Relaxed structures from a DFT study of Ge on Ga's site in free-standing monolayer GaSe

They can include metastable forms and reference structures, such as a clean host or a free molecule. Learned potentials proposed many of the starting structures, and made any amorphous part.

A slab (Ga71GeSe72, charge +2, net moment 1 μB), relaxed in r2SCAN+rVV10:
144
Lattice="22.5035 0 0 -11.2517 19.4886 0 0 0 21" pbc="T T F"
Se -0.001 2.19 8.147
Se 3.764 2.172 8.099
Se 7.501 2.161 8.134
Se 11.25 2.157 8.141
Se 15.001 2.161 8.135
Se 18.739 2.173 8.097
Se -1.879 5.42 8.115
Se 1.879 5.42 8.116
Se 5.623 5.415 8.132
Se 16.88 5.416 8.134
Se -3.756 8.659 8.13
Se 0 8.655 8.147
Se 3.756 8.658 8.131
Se 7.495 8.664 8.136
Se 15.008 8.665 8.14
Se -5.631 11.907 8.131
Se 5.631 11.906 8.131
Se 9.373 11.91 8.132
Se 13.13 11.91 8.134
Se 11.252 15.141 8.098
Se -7.498 15.151 8.116
Se -3.756 15.16 8.145
Se 3.755 15.16 8.145
Se 7.497 15.151 8.116
Se -9.356 18.393 8.147
Se -5.619 18.404 8.116
Se -1.876 18.41 8.13
Se 1.875 18.41 8.129
Se 5.618 18.404 8.115
Se 9.356 18.393 8.149
Se 9.369 5.41 8.172
Se 13.132 5.41 8.175
Se 11.251 8.668 8.171
Se -1.882 11.905 8.171
Se 1.881 11.905 8.172
Se -0.001 15.164 8.168
Ga 0 0.001 9.151
Ga 3.787 0.024 9.269
Ga 18.715 0.025 9.268
Ga 9.375 3.23 9.299
Ga 13.126 3.228 9.298
Ga 1.915 3.267 9.269
Ga 5.632 3.253 9.288
Ga 16.871 3.252 9.287
Ga 20.587 3.268 9.269
Ga -3.75 6.499 9.295
Ga 0 6.483 9.288
Ga 3.751 6.498 9.295
Ga 7.484 6.506 9.299
Ga 11.249 6.497 9.297
Ga 15.018 6.506 9.299
Ga -5.621 9.747 9.302
Ga -1.884 9.725 9.298
Ga 1.884 9.724 9.298
Ga 5.623 9.746 9.302
Ga 9.359 9.753 9.299
Ga 13.141 9.753 9.299
Ga -7.499 12.991 9.295
Ga -3.772 12.995 9.298
Ga -0.001 12.993 9.296
Ga 3.772 12.994 9.298
Ga 7.5 12.991 9.295
Ga 11.251 12.983 9.288
Ga -5.636 16.245 9.288
Ga 5.635 16.245 9.288
Ga 9.38 16.195 9.269
Ga 13.123 16.196 9.27
Ga -1.888 16.256 9.298
Ga 1.886 16.255 9.298
Ga -3.748 19.485 9.295
Ga -0.001 19.479 9.302
Ga 3.748 19.484 9.294
Ge 0.001 -0.001 11.646
Ga 3.794 0.037 11.695
Ga 7.499 -0.002 11.73
Ga 18.709 0.037 11.694
Ga 9.375 3.229 11.734
Ga 13.126 3.228 11.734
Ga 1.929 3.265 11.695
Ga 5.635 3.254 11.724
Ga 16.868 3.253 11.724
Ga 20.574 3.265 11.695
Ga -3.749 6.493 11.73
Ga 0 6.479 11.721
Ga 3.75 6.492 11.73
Ga 7.483 6.506 11.734
Ga 11.249 6.497 11.739
Ga 15.019 6.506 11.734
Ga -5.621 9.747 11.735
Ga -1.884 9.723 11.734
Ga 1.884 9.722 11.734
Ga 5.622 9.745 11.734
Ga 9.359 9.753 11.734
Ga 13.142 9.753 11.734
Ga -7.503 12.993 11.73
Ga -3.773 12.996 11.733
Ga -0.001 12.993 11.738
Ga 3.773 12.995 11.733
Ga 7.503 12.993 11.729
Ga 11.251 12.98 11.725
Ga -5.639 16.247 11.721
Ga 5.639 16.247 11.72
Ga 9.388 16.183 11.696
Ga 13.115 16.183 11.696
Ga -1.889 16.256 11.733
Ga 1.888 16.256 11.733
Ga -0.001 19.48 11.734
Ga 3.752 19.486 11.729
Se 0 2.123 12.805
Se -9.412 18.426 12.806
Se 9.412 18.427 12.804
Se 3.755 2.168 12.895
Se 7.494 2.161 12.892
Se 11.251 2.157 12.893
Se 15.008 2.161 12.89
Se 18.748 2.167 12.895
Se -1.868 5.394 12.893
Se 1.868 5.394 12.893
Se 5.62 5.41 12.894
Se 9.368 5.409 12.863
Se 13.133 5.409 12.859
Se 16.883 5.41 12.892
Se 0 8.644 12.879
Se -3.753 8.651 12.902
Se 3.753 8.651 12.901
Se 7.496 8.664 12.899
Se 11.25 8.67 12.863
Se 15.007 8.665 12.896
Se -5.635 11.912 12.902
Se -1.884 11.905 12.862
Se 1.883 11.905 12.86
Se 5.635 11.912 12.901
Se 9.376 11.915 12.894
Se 13.126 11.915 12.893
Se -7.514 15.172 12.893
Se -3.765 15.165 12.881
Se 0 15.166 12.864
Se 3.765 15.165 12.88
Se 7.513 15.172 12.891
Se 11.251 15.151 12.897
Se -5.646 18.408 12.892
Se -1.883 18.41 12.903
Se 1.882 18.41 12.902
Se 5.645 18.408 12.892

A slab (Ga71GeSe72, charge +1), relaxed in r2SCAN+rVV10:
144
Lattice="22.5035 0 0 -11.2517 19.4886 0 0 0 21" pbc="T T F"
Se 3.762 2.17 8.103
Se 7.503 2.164 8.128
Se 11.251 2.164 8.125
Se 14.999 2.165 8.127
Se 18.742 2.171 8.104
Se -1.876 5.418 8.118
Se 1.876 5.417 8.12
Se 5.627 5.414 8.126
Se 9.376 5.412 8.122
Se 13.127 5.413 8.122
Se 16.877 5.415 8.127
Se -3.751 8.662 8.126
Se 0 8.659 8.124
Se 3.752 8.661 8.124
Se 7.501 8.661 8.122
Se 11.252 8.661 8.121
Se 15.003 8.662 8.122
Se -5.627 11.911 8.126
Se -1.876 11.91 8.123
Se 1.876 11.91 8.123
Se 5.627 11.909 8.125
Se 9.375 11.908 8.125
Se 13.129 11.909 8.126
Se 11.253 15.145 8.101
Se -7.498 15.156 8.12
Se -3.753 15.16 8.126
Se 0 15.159 8.124
Se 3.753 15.159 8.126
Se 7.498 15.155 8.119
Se -5.623 18.405 8.123
Se -1.876 18.407 8.128
Se 1.875 18.407 8.128
Se 5.62 18.404 8.119
Se 0 2.188 8.159
Se -9.357 18.395 8.158
Se 9.358 18.395 8.159
Ga 0 0.001 9.163
Ga 3.787 0.026 9.278
Ga 7.508 0.001 9.289
Ga 11.251 0.002 9.289
Ga 14.995 0.002 9.288
Ga 18.713 0.024 9.275
Ga 1.919 3.269 9.275
Ga 5.638 3.255 9.285
Ga 9.381 3.251 9.287
Ga 13.121 3.251 9.286
Ga 16.864 3.256 9.285
Ga 20.585 3.271 9.276
Ga -3.756 6.502 9.287
Ga 0 6.501 9.285
Ga 3.757 6.502 9.286
Ga 7.507 6.498 9.284
Ga 11.252 6.496 9.283
Ga 14.996 6.499 9.285
Ga -1.875 9.746 9.285
Ga 1.876 9.746 9.284
Ga 5.628 9.743 9.285
Ga 9.377 9.738 9.284
Ga 13.126 9.738 9.284
Ga 16.875 9.744 9.286
Ga -7.499 12.986 9.287
Ga -3.749 12.991 9.285
Ga 0 12.992 9.284
Ga 3.75 12.99 9.285
Ga 7.499 12.985 9.286
Ga 11.252 12.978 9.283
Ga -5.622 16.238 9.286
Ga -1.874 16.24 9.287
Ga 1.873 16.24 9.287
Ga 5.622 16.238 9.285
Ga 9.381 16.193 9.274
Ga 13.124 16.195 9.275
Ge 0.003 -0.001 11.657
Ga 3.797 0.039 11.703
Ga 7.506 0.003 11.722
Ga 11.251 0.002 11.721
Ga 14.997 0.003 11.722
Ga 18.706 0.036 11.701
Ga 1.932 3.265 11.7
Ga 5.641 3.257 11.72
Ga 9.382 3.251 11.719
Ga 13.121 3.252 11.718
Ga 16.86 3.257 11.72
Ga 20.573 3.269 11.701
Ga 0 6.499 11.716
Ga 3.757 6.498 11.719
Ga 7.507 6.499 11.717
Ga 11.251 6.496 11.716
Ga 14.996 6.5 11.717
Ga 18.748 6.499 11.721
Ga -1.875 9.746 11.716
Ga 1.876 9.745 11.716
Ga 5.629 9.742 11.717
Ga 9.377 9.737 11.716
Ga 13.127 9.738 11.716
Ga 16.875 9.744 11.718
Ga -3.75 12.992 11.717
Ga 0 12.992 11.716
Ga 3.75 12.991 11.717
Ga 7.502 12.986 11.72
Ga 11.252 12.974 11.717
Ga 15.001 12.987 11.72
Ga -5.624 16.239 11.717
Ga -1.875 16.24 11.718
Ga 1.874 16.24 11.718
Ga 5.625 16.24 11.716
Ga 9.387 16.18 11.699
Ga 13.116 16.179 11.7
Se 0 2.126 12.811
Se -9.41 18.424 12.813
Se 9.411 18.424 12.81
Se 3.759 2.171 12.899
Se 7.503 2.166 12.882
Se 11.251 2.166 12.883
Se 14.999 2.166 12.882
Se 18.744 2.17 12.895
Se -1.868 5.403 12.886
Se 1.87 5.401 12.881
Se 5.628 5.415 12.88
Se 9.377 5.414 12.88
Se 13.126 5.415 12.88
Se 16.875 5.416 12.88
Se -3.749 8.66 12.879
Se 0.001 8.657 12.877
Se 3.749 8.66 12.879
Se 7.502 8.661 12.88
Se 11.252 8.661 12.879
Se 15.002 8.662 12.88
Se -5.627 11.913 12.88
Se -1.875 11.91 12.878
Se 1.876 11.909 12.877
Se 5.627 11.911 12.879
Se 9.377 11.906 12.879
Se 13.127 11.907 12.879
Se 11.251 15.147 12.896
Se -7.508 15.17 12.885
Se -3.755 15.16 12.88
Se 0 15.157 12.879
Se 3.756 15.159 12.878
Se 7.509 15.168 12.883
Se -5.64 18.405 12.885
Se -1.879 18.405 12.882
Se 1.878 18.405 12.882
Se 5.639 18.405 12.887

A slab (Ga71GeSe72, net moment 1 μB), relaxed in r2SCAN+rVV10:
144
Lattice="22.5035 0 0 -11.2517 19.4886 0 0 0 21" pbc="T T F"
Se -9.305 18.372 7.945
Se 9.3 18.369 7.931
Se 11.251 8.65 8.046
Se -5.613 11.893 8.041
Se 5.614 11.893 8.043
Se 9.371 11.895 8.027
Se 13.133 11.895 8.027
Se -7.478 15.132 8.015
Se 7.479 15.131 8.014
Se 11.253 15.145 7.998
Se -3.741 15.153 8.043
Se 3.741 15.152 8.043
Se -5.615 18.409 8.049
Se 5.612 18.409 8.044
Se -0.001 2.104 8.141
Se 3.728 2.182 8.104
Se 7.493 2.168 8.068
Se 11.251 2.165 8.065
Se 15.008 2.168 8.065
Se 18.773 2.184 8.098
Se -1.861 5.379 8.124
Se 1.861 5.376 8.127
Se 5.618 5.407 8.073
Se 9.372 5.408 8.062
Se 13.129 5.409 8.061
Se 16.884 5.409 8.069
Se -3.739 8.645 8.064
Se 0.001 8.642 8.081
Se 3.74 8.644 8.067
Se 7.495 8.65 8.054
Se 15.008 8.651 8.052
Se -1.87 11.899 8.058
Se 1.872 11.899 8.059
Se 0.001 15.155 8.053
Se -1.873 18.408 8.058
Se 1.872 18.408 8.058
Ga -9.363 16.23 9.138
Ga 9.364 16.233 9.133
Ga 11.245 19.305 9.113
Ga 7.505 0 9.22
Ga 11.252 -0.001 9.222
Ga 14.998 0.001 9.218
Ga 5.624 3.249 9.242
Ga 9.374 3.246 9.224
Ga 13.128 3.247 9.223
Ga 16.877 3.25 9.237
Ga 3.747 6.486 9.244
Ga 7.497 6.491 9.223
Ga 11.251 6.491 9.216
Ga 15.005 6.491 9.222
Ga 18.755 6.488 9.241
Ga -5.619 9.734 9.212
Ga -1.873 9.738 9.229
Ga 1.874 9.738 9.23
Ga 5.619 9.734 9.214
Ga 9.375 9.736 9.201
Ga 13.128 9.736 9.201
Ga -7.494 12.976 9.189
Ga -3.748 12.987 9.207
Ga 0.001 12.99 9.216
Ga 3.749 12.987 9.207
Ga 7.495 12.977 9.19
Ga 11.252 12.982 9.173
Ga -5.622 16.234 9.192
Ga -1.873 16.239 9.212
Ga 1.875 16.239 9.212
Ga 5.623 16.234 9.189
Ga -7.502 19.479 9.196
Ga 7.501 19.479 9.186
Ga -1.852 3.218 9.31
Ga 1.848 3.215 9.314
Ga 0 6.491 9.271
Ga 3.748 0.008 11.63
Ga 18.762 0.014 11.619
Ge 0.018 0.113 11.635
Ga 11.251 6.495 11.647
Ga 9.378 9.743 11.633
Ga 13.126 9.743 11.632
Ga -5.629 9.753 11.643
Ga 5.631 9.755 11.645
Ga -3.754 12.997 11.639
Ga 0.001 12.999 11.647
Ga 3.756 12.999 11.639
Ga 7.507 12.996 11.621
Ga 11.252 12.983 11.604
Ga 15 12.991 11.62
Ga -5.631 16.238 11.623
Ga -1.876 16.243 11.644
Ga 1.88 16.244 11.643
Ga 5.635 16.241 11.62
Ga 9.394 16.243 11.563
Ga 13.117 16.233 11.567
Ga 7.499 0.003 11.652
Ga 11.253 0 11.653
Ga 15.009 0.004 11.65
Ga 9.374 3.247 11.656
Ga 13.128 3.248 11.655
Ga 5.623 3.253 11.672
Ga 16.878 3.255 11.668
Ga -3.761 6.52 11.671
Ga 0 6.517 11.701
Ga 3.76 6.519 11.673
Ga 7.501 6.496 11.655
Ga 15.002 6.496 11.653
Ga -1.878 9.755 11.661
Ga 1.879 9.755 11.662
Ga -1.845 3.281 11.75
Ga 1.84 3.278 11.755
Se 11.252 15.16 12.741
Se 3.751 2.152 12.829
Se 7.502 2.163 12.821
Se 11.252 2.164 12.814
Se 15.001 2.164 12.819
Se 18.748 2.154 12.823
Se 5.631 5.42 12.829
Se 9.379 5.415 12.812
Se 13.125 5.415 12.811
Se 16.871 5.42 12.827
Se -3.762 8.688 12.821
Se 0 8.693 12.836
Se 3.763 8.688 12.823
Se 7.506 8.668 12.803
Se 11.252 8.665 12.798
Se 14.998 8.669 12.802
Se -5.634 11.921 12.796
Se -1.879 11.926 12.808
Se 1.882 11.927 12.808
Se 5.637 11.925 12.797
Se 9.382 11.915 12.78
Se 13.122 11.914 12.78
Se -7.519 15.164 12.765
Se -3.759 15.164 12.795
Se 0.002 15.165 12.805
Se 3.764 15.166 12.794
Se 7.526 15.173 12.762
Se -9.395 18.383 12.765
Se -5.642 18.4 12.792
Se -1.877 18.405 12.81
Se 1.883 18.405 12.809
Se 5.651 18.403 12.787
Se 9.414 18.402 12.752
Se -1.898 5.466 12.858
Se 1.896 5.465 12.86
Se -0.006 2.365 13.069

A slab (Ga71GeSe72, net moment 1 μB), relaxed in r2SCAN+rVV10:
144
Lattice="22.5035 0 0 -11.2517 19.4886 0 0 0 21" pbc="T T F"
Se -0.006 2.247 7.933
Se -9.313 18.363 7.94
Se 3.762 2.173 7.988
Se 7.517 2.168 8.018
Se 11.265 2.166 8.046
Se -1.885 5.422 8.04
Se 1.886 5.447 8.007
Se 5.636 5.426 8.019
Se 9.387 5.42 8.038
Se -0.001 8.672 8.037
Se 3.759 8.681 8.035
Se 7.508 8.673 8.046
Se -1.873 11.91 8.047
Se -7.498 15.146 8.039
Se -3.742 15.152 8.036
Se -5.591 18.399 8.005
Se -1.854 18.404 8.033
Se 18.748 2.137 8.097
Se 15.011 2.162 8.066
Se 13.134 5.414 8.055
Se 16.879 5.406 8.063
Se -3.754 8.662 8.053
Se 11.255 8.667 8.055
Se 15.002 8.662 8.06
Se -5.627 11.906 8.052
Se 1.882 11.918 8.052
Se 5.634 11.928 8.059
Se 9.378 11.919 8.065
Se 13.121 11.915 8.062
Se 0.011 15.159 8.052
Se 3.767 15.167 8.076
Se 7.524 15.189 8.121
Se 11.224 15.169 8.096
Se 1.896 18.404 8.059
Se 5.663 18.411 8.122
Se 9.429 18.438 8.139
Ga 0.157 0.095 9.111
Ga 1.878 3.265 9.128
Ga -7.483 19.484 9.128
Ga 7.519 0.002 9.179
Ga 11.265 -0.001 9.205
Ga 15.011 0.003 9.237
Ga 13.134 3.248 9.216
Ga 16.877 3.246 9.236
Ga -1.868 3.253 9.186
Ga 5.635 3.253 9.163
Ga 9.385 3.252 9.193
Ga -3.752 6.499 9.215
Ga 0.003 6.502 9.184
Ga 3.761 6.51 9.182
Ga 7.508 6.501 9.193
Ga 11.257 6.499 9.209
Ga 15.005 6.495 9.219
Ga -5.625 9.745 9.217
Ga -1.875 9.746 9.206
Ga 1.878 9.748 9.201
Ga 13.127 9.747 9.219
Ga 5.632 9.756 9.206
Ga 9.379 9.75 9.216
Ga -7.499 12.989 9.213
Ga -3.749 12.991 9.205
Ga 0.002 12.993 9.21
Ga 3.755 12.997 9.223
Ga 7.507 13 9.237
Ga 11.249 12.993 9.235
Ga -9.369 16.242 9.186
Ga -5.618 16.241 9.182
Ga -1.87 16.241 9.199
Ga 1.881 16.242 9.223
Ga 5.629 16.243 9.267
Ga 9.39 16.279 9.309
Ga 7.539 19.483 9.31
Ga 3.754 0.014 11.557
Ga 7.501 0.002 11.611
Ga 11.241 -0.001 11.636
Ga 1.886 3.235 11.558
Ga 13.127 3.249 11.648
Ga 20.619 3.236 11.619
Ga 5.634 3.253 11.594
Ga 9.378 3.25 11.624
Ga 0.004 6.489 11.615
Ga 3.751 6.491 11.614
Ga 7.504 6.496 11.625
Ga 11.253 6.498 11.641
Ga 18.753 6.489 11.647
Ga -5.626 9.743 11.648
Ga -1.877 9.74 11.638
Ga 1.872 9.736 11.632
Ga 5.619 9.735 11.637
Ga 9.377 9.745 11.648
Ga -3.754 12.992 11.637
Ga -0.007 12.988 11.641
Ga 14.998 12.994 11.645
Ga -5.628 16.247 11.613
Ga -1.882 16.241 11.631
Ga 13.116 16.237 11.619
Ge 11.165 19.425 11.631
Ga 16.873 3.243 11.666
Ga 15.003 6.496 11.651
Ga 13.127 9.747 11.65
Ga 3.742 12.984 11.656
Ga 7.485 12.972 11.666
Ga 11.245 12.993 11.665
Ga 1.863 16.237 11.655
Ga 5.606 16.229 11.697
Ga 9.33 16.254 11.75
Ga 3.723 19.485 11.666
Ga 7.488 19.444 11.751
Se 0.026 2.14 12.749
Se 3.751 2.164 12.735
Se 7.495 2.167 12.77
Se 11.243 2.166 12.795
Se 14.992 2.167 12.823
Se 18.761 2.174 12.824
Se -1.86 5.395 12.785
Se 1.877 5.388 12.757
Se 5.625 5.406 12.771
Se 9.373 5.412 12.79
Se 13.124 5.415 12.806
Se 16.878 5.415 12.815
Se -0.001 8.647 12.788
Se 3.744 8.645 12.789
Se -3.747 8.657 12.804
Se 7.498 8.654 12.795
Se 11.252 8.66 12.806
Se 15.003 8.663 12.809
Se -5.627 11.914 12.803
Se -1.882 11.905 12.798
Se 1.863 11.896 12.802
Se 5.608 11.884 12.816
Se 9.373 11.902 12.822
Se 13.129 11.911 12.814
Se 3.721 15.141 12.831
Se -7.505 15.177 12.784
Se -3.762 15.163 12.787
Se -0.018 15.153 12.801
Se 11.263 15.164 12.822
Se -9.367 18.435 12.752
Se -5.641 18.418 12.756
Se -1.891 18.408 12.788
Se 1.844 18.403 12.816
Se 7.464 15.11 12.855
Se 5.566 18.399 12.854
Se 9.195 18.305 13.067

A slab (Ga71GeSe72, charge +1), relaxed in HSE06:
144
Lattice="22.6561 0 0 -11.328 19.6207 0 0 0 21" pbc="T T F"
Se 0 2.204 8.144
Se 3.793 2.19 8.095
Se 7.56 2.181 8.131
Se 11.328 2.18 8.134
Se 15.096 2.181 8.131
Se 18.863 2.19 8.095
Se -1.891 5.461 8.116
Se 1.891 5.461 8.117
Se 5.669 5.456 8.132
Se 9.442 5.451 8.135
Se 13.214 5.451 8.135
Se 16.987 5.456 8.131
Se -3.777 8.723 8.136
Se 0 8.723 8.133
Se 3.778 8.723 8.136
Se 7.552 8.72 8.135
Se 11.328 8.718 8.135
Se 15.104 8.72 8.134
Se -5.662 11.988 8.136
Se -1.887 11.991 8.136
Se 1.888 11.991 8.136
Se 5.663 11.988 8.136
Se 9.437 11.983 8.132
Se 13.219 11.983 8.132
Se 11.328 15.241 8.095
Se -7.544 15.252 8.117
Se -3.773 15.259 8.132
Se 0 15.26 8.136
Se 3.774 15.259 8.133
Se 7.544 15.252 8.117
Se -9.419 18.519 8.145
Se -5.653 18.528 8.117
Se -1.885 18.53 8.135
Se 1.885 18.53 8.136
Se 5.653 18.528 8.116
Se 9.42 18.519 8.146
Ga 0.001 0.001 9.139
Ga 3.817 0.026 9.257
Ga 7.562 0.003 9.284
Ga 11.328 0.003 9.291
Ga 15.095 0.003 9.284
Ga 18.839 0.026 9.256
Ga 1.931 3.293 9.256
Ga 5.68 3.279 9.277
Ga 9.447 3.275 9.29
Ga 13.209 3.275 9.29
Ga 16.976 3.279 9.277
Ga 20.725 3.293 9.255
Ga 0 6.547 9.277
Ga 3.784 6.547 9.284
Ga 7.56 6.544 9.29
Ga 11.328 6.54 9.292
Ga 15.097 6.544 9.29
Ga 18.873 6.547 9.284
Ga -1.889 9.813 9.29
Ga 1.889 9.813 9.29
Ga 5.667 9.809 9.292
Ga 9.441 9.802 9.29
Ga 13.216 9.802 9.29
Ga 16.989 9.808 9.292
Ga -3.774 13.078 9.29
Ga 0 13.08 9.292
Ga 3.774 13.078 9.29
Ga 7.55 13.071 9.285
Ga 11.328 13.062 9.277
Ga 15.107 13.071 9.285
Ga -5.658 16.347 9.277
Ga -1.885 16.35 9.29
Ga 1.885 16.35 9.29
Ga 5.658 16.347 9.277
Ga 9.442 16.301 9.256
Ga 13.214 16.302 9.256
Ge 0 0 11.654
Ga 3.823 0.04 11.706
Ga 7.557 0.005 11.743
Ga 11.328 0.004 11.749
Ga 15.1 0.005 11.743
Ga 18.833 0.04 11.705
Ga 1.947 3.29 11.705
Ga 5.683 3.281 11.737
Ga 9.447 3.274 11.747
Ga 13.209 3.274 11.747
Ga 16.973 3.281 11.737
Ga 20.71 3.29 11.705
Ga 0 6.542 11.733
Ga 3.783 6.542 11.743
Ga 7.559 6.544 11.747
Ga 11.328 6.54 11.749
Ga 15.097 6.544 11.747
Ga 18.874 6.541 11.743
Ga -1.888 9.811 11.746
Ga 1.889 9.811 11.746
Ga 5.668 9.808 11.749
Ga 9.441 9.802 11.747
Ga 13.216 9.802 11.747
Ga 16.989 9.808 11.749
Ga -3.776 13.079 11.746
Ga 0 13.08 11.748
Ga 3.776 13.079 11.746
Ga 7.554 13.074 11.743
Ga 11.328 13.059 11.737
Ga 15.102 13.074 11.743
Ga -5.662 16.349 11.733
Ga 5.663 16.35 11.733
Ga 9.452 16.29 11.706
Ga 13.204 16.29 11.706
Ga -1.887 16.351 11.746
Ga 1.887 16.351 11.746
Se 0 2.13 12.802
Se -9.483 18.555 12.803
Se 9.483 18.556 12.802
Se 3.784 2.184 12.899
Se 7.552 2.181 12.897
Se 11.328 2.181 12.905
Se 15.104 2.181 12.897
Se 18.873 2.184 12.898
Se -1.88 5.433 12.892
Se 1.88 5.433 12.892
Se 5.665 5.45 12.897
Se 16.991 5.45 12.897
Se 9.441 5.45 12.904
Se 13.216 5.45 12.904
Se -3.774 8.715 12.9
Se 0 8.711 12.897
Se 3.775 8.715 12.901
Se 7.553 8.72 12.905
Se 11.328 8.72 12.905
Se 15.104 8.72 12.905
Se -5.667 11.994 12.901
Se -1.889 11.99 12.902
Se 1.889 11.99 12.902
Se 5.668 11.994 12.901
Se 9.441 11.989 12.898
Se 13.215 11.989 12.898
Se -7.563 15.276 12.893
Se -3.784 15.265 12.897
Se 0 15.262 12.902
Se 3.784 15.265 12.897
Se 7.563 15.276 12.893
Se 11.328 15.252 12.899
Se -5.682 18.532 12.892
Se -1.893 18.532 12.9
Se 1.893 18.532 12.9
Se 5.683 18.532 12.892

A slab (Ga71GeSe72, net moment 1 μB), relaxed in HSE06:
144
Lattice="22.6561 0 0 -11.328 19.6207 0 0 0 21" pbc="T T F"
Se -9.373 18.498 7.948
Se 9.371 18.497 7.941
Se 7.546 8.71 8.046
Se 11.328 8.709 8.039
Se 15.11 8.71 8.046
Se -5.653 11.976 8.035
Se 5.653 11.976 8.036
Se 9.435 11.976 8.023
Se 13.221 11.976 8.022
Se -7.532 15.237 8.013
Se 7.532 15.237 8.013
Se 11.328 15.247 7.994
Se -3.767 15.257 8.039
Se 0 15.26 8.048
Se 3.768 15.257 8.039
Se -5.654 18.534 8.043
Se 5.653 18.534 8.042
Se -0.001 2.126 8.135
Se 3.754 2.196 8.094
Se 7.545 2.182 8.062
Se 11.328 2.18 8.059
Se 15.11 2.183 8.061
Se 18.901 2.197 8.092
Se -1.875 5.42 8.111
Se 1.875 5.419 8.113
Se 5.657 5.444 8.065
Se 9.437 5.445 8.055
Se 13.219 5.445 8.055
Se 16.999 5.445 8.064
Se -3.766 8.707 8.057
Se 0 8.705 8.073
Se 3.766 8.706 8.058
Se -1.884 11.983 8.051
Se 1.884 11.983 8.052
Se -1.886 18.533 8.053
Se 1.886 18.534 8.053
Ga -9.429 16.34 9.131
Ga 9.43 16.341 9.129
Ga 11.325 19.452 9.11
Ga 7.555 0 9.208
Ga 11.328 0 9.21
Ga 15.101 0.001 9.208
Ga 5.662 3.271 9.227
Ga 9.437 3.268 9.212
Ga 13.218 3.269 9.211
Ga 16.993 3.272 9.226
Ga -3.774 6.534 9.226
Ga 3.773 6.533 9.227
Ga 7.548 6.535 9.209
Ga 11.328 6.535 9.203
Ga 15.107 6.535 9.208
Ga -5.658 9.801 9.198
Ga -1.887 9.806 9.214
Ga 1.887 9.806 9.214
Ga 5.658 9.801 9.199
Ga 9.439 9.802 9.188
Ga 13.217 9.802 9.188
Ga -7.545 13.065 9.177
Ga -3.774 13.076 9.194
Ga 0 13.079 9.203
Ga 3.775 13.077 9.195
Ga 7.546 13.066 9.178
Ga 11.328 13.07 9.162
Ga -5.661 16.345 9.181
Ga 5.662 16.345 9.181
Ga -1.886 16.35 9.201
Ga 1.887 16.35 9.201
Ga -7.551 19.613 9.184
Ga 7.551 19.613 9.181
Ga -1.867 3.247 9.293
Ga 1.866 3.245 9.294
Ga 0 6.537 9.253
Ga 3.771 0.01 11.643
Ga 18.888 0.012 11.639
Ga 9.441 9.807 11.644
Ga 13.215 9.807 11.644
Ga 7.556 13.08 11.634
Ga 11.328 13.07 11.618
Ga 15.102 13.078 11.634
Ga -5.671 16.348 11.637
Ga 5.673 16.35 11.637
Ga 9.456 16.345 11.583
Ga 13.204 16.339 11.585
Ga 7.548 0.003 11.665
Ga 11.329 0 11.667
Ga 15.11 0.004 11.664
Ge 0.007 0.1 11.663
Ga 5.66 3.275 11.683
Ga 9.438 3.269 11.668
Ga 13.217 3.269 11.668
Ga 16.994 3.276 11.681
Ga 7.552 6.54 11.666
Ga 11.328 6.538 11.659
Ga 15.103 6.54 11.665
Ga -3.786 6.565 11.68
Ga 0 6.563 11.708
Ga 3.785 6.565 11.682
Ga -5.668 9.819 11.655
Ga -1.891 9.822 11.671
Ga 1.892 9.822 11.671
Ga 5.668 9.82 11.656
Ga -3.78 13.086 11.651
Ga 0.001 13.088 11.659
Ga 3.781 13.087 11.651
Ga -1.89 16.354 11.657
Ga 1.891 16.354 11.657
Ga -1.86 3.308 11.757
Ga 1.857 3.307 11.759
Se 3.775 2.169 12.833
Se 7.552 2.178 12.825
Se 11.328 2.179 12.82
Se 15.104 2.179 12.825
Se 18.878 2.17 12.831
Se 5.669 5.457 12.831
Se 9.442 5.451 12.817
Se 13.214 5.452 12.817
Se 16.987 5.458 12.83
Se -3.788 8.747 12.825
Se 3.788 8.747 12.825
Se 7.556 8.726 12.807
Se 11.328 8.723 12.802
Se 15.1 8.726 12.806
Se 0 8.752 12.837
Se -5.672 12.001 12.802
Se -1.892 12.007 12.813
Se 1.893 12.007 12.813
Se 5.674 12.002 12.802
Se 9.445 11.993 12.786
Se 13.212 11.993 12.785
Se -7.569 15.264 12.773
Se -3.785 15.267 12.801
Se 0.001 15.268 12.81
Se 3.787 15.268 12.801
Se 7.572 15.268 12.772
Se 11.328 15.259 12.755
Se -9.461 18.505 12.772
Se -5.682 18.526 12.799
Se -1.892 18.53 12.816
Se 1.894 18.53 12.815
Se 5.686 18.528 12.797
Se 9.469 18.515 12.768
Se -1.911 5.506 12.861
Se 1.909 5.505 12.861
Se -0.004 2.387 13.059
